Relaxed crystal structures

RbHBrF (Ima2), relaxed in r2SCAN:
{"group": "Ima2", "cell": {"a": 8.269, "b": 6.907, "c": 6.955}, "sites": [["Rb", "4a", 0, 0, 0], ["H", "4b", 0.25, 0.0492, 0.3913], ["Br", "4b", 0.25, 0.6187, 0.1221], ["F", "4b", 0.25, 0.1361, 0.2792]]}

NaHF2 (I4/mcm), relaxed in r2SCAN:
{"group": "I4/mcm", "cell": {"a": 5.145, "c": 5.753}, "sites": [["Na", "4a", 0, 0, 0.25], ["H", "4d", 0, 0.5, 0], ["F", "8h", 0.1563, 0.6563, 0]]}

KHClF (Ima2), relaxed in r2SCAN:
{"group": "Ima2", "cell": {"a": 7.484, "b": 6.426, "c": 6.449}, "sites": [["K", "4a", 0, 0, 0], ["H", "4b", 0.25, 0.0466, 0.4211], ["Cl", "4b", 0.25, 0.6326, 0.1343], ["F", "4b", 0.25, 0.1499, 0.3057]]}

CsLiF2 (Ima2), relaxed in r2SCAN:
{"group": "Ima2", "cell": {"a": 5.801, "b": 8.364, "c": 5.771}, "sites": [["F", "4a", 0, 0, 0], ["Li", "4b", 0.25, 0.1273, 0.0713], ["F", "4b", 0.25, 0.1892, 0.3843], ["Cs", "4b", 0.25, 0.628, 0.0819]]}

Be(OH)F (Ima2), relaxed in r2SCAN:
{"group": "Ima2", "cell": {"a": 4.939, "b": 6.587, "c": 4.716}, "sites": [["F", "4a", 0, 0, 0], ["Be", "4b", 0.25, 0.1294, 0.1073], ["O", "4b", 0.25, 0.1592, 0.4413], ["H", "4b", 0.25, 0.0371, 0.5525]]}

NaHClF (Ima2), relaxed in r2SCAN:
{"group": "Ima2", "cell": {"a": 6.749, "b": 6.436, "c": 5.823}, "sites": [["Na", "4a", 0, 0, 0], ["H", "4b", 0.25, 0.0297, 0.3967], ["Cl", "4b", 0.25, 0.6222, 0.1492], ["F", "4b", 0.25, 0.1144, 0.251]]}

CsHClF (Ima2), relaxed in r2SCAN:
{"group": "Ima2", "cell": {"a": 8.212, "b": 7.68, "c": 5.903}, "sites": [["Cs", "4a", 0, 0, 0], ["H", "4b", 0.25, 0.1115, 0.4108], ["Cl", "4b", 0.25, 0.6045, 0.0239], ["F", "4b", 0.25, 0.2229, 0.3241]]}

CsHF2 (I4/mcm), relaxed in r2SCAN:
{"group": "I4/mcm", "cell": {"a": 6.116, "c": 7.817}, "sites": [["Cs", "4a", 0, 0, 0.25], ["H", "4d", 0, 0.5, 0], ["F", "8h", 0.1317, 0.6317, 0]]}

SiONH (Ima2), relaxed in PBE:
{"group": "Ima2", "cell": {"a": 5.183, "b": 7.228, "c": 5.121}, "sites": [["O", "4a", 0, 0, 0], ["Si", "4b", 0.25, 0.1243, 0.0892], ["N", "4b", 0.25, 0.1702, 0.419], ["H", "4b", 0.25, 0.0539, 0.5318]]}

CsAlO2 (Fd-3m), relaxed in PBE:
{"group": "Fd-3m", "origin": 2, "cell": {"a": 8.206}, "sites": [["Cs", "8a", 0.125, 0.125, 0.125], ["Al", "8b", 0.375, 0.375, 0.375], ["O", "16d", 0.5, 0.5, 0.5]]}

AlHF2 (Ima2), relaxed in PBE:
{"group": "Ima2", "cell": {"a": 7.329, "b": 4.929, "c": 4.981}, "sites": [["F", "4a", 0, 0, 0], ["Al", "4b", 0.25, 0.0104, -0.0036], ["H", "4b", 0.25, 0.2131, 0.2809], ["F", "4b", 0.25, 0.7941, 0.7022]]}

KOCN (Ima2), relaxed in PBE:
{"group": "Ima2", "cell": {"a": 7.188, "b": 6.135, "c": 6.22}, "sites": [["K", "4a", 0, 0, 0], ["C", "4b", 0.25, -0.0038, 0.5102], ["N", "4b", 0.25, 0.6408, 0.147], ["O", "4b", 0.25, 0.1377, 0.3709]]}

AlHF2 (Ima2), relaxed in r2SCAN:
{"group": "Ima2", "cell": {"a": 7.231, "b": 4.854, "c": 4.885}, "sites": [["F", "4a", 0, 0, 0], ["Al", "4b", 0.25, 0.0108, -0.0034], ["H", "4b", 0.25, 0.205, 0.2895], ["F", "4b", 0.25, 0.801, 0.695]]}

NaOCN (Ima2), relaxed in PBE:
{"group": "Ima2", "cell": {"a": 6.61, "b": 5.366, "c": 6.561}, "sites": [["Na", "4a", 0, 0, 0], ["C", "4b", 0.25, -0.0047, 0.5698], ["N", "4b", 0.25, 0.6949, 0.1653], ["O", "4b", 0.25, 0.1901, 0.4738]]}

CsOCN (Ima2), relaxed in r2SCAN:
{"group": "Ima2", "cell": {"a": 7.995, "b": 6.498, "c": 6.57}, "sites": [["Cs", "4a", 0, 0, 0], ["C", "4b", 0.25, 0.0009, 0.5015], ["N", "4b", 0.25, 0.626, 0.1318], ["O", "4b", 0.25, 0.1318, 0.3685]]}
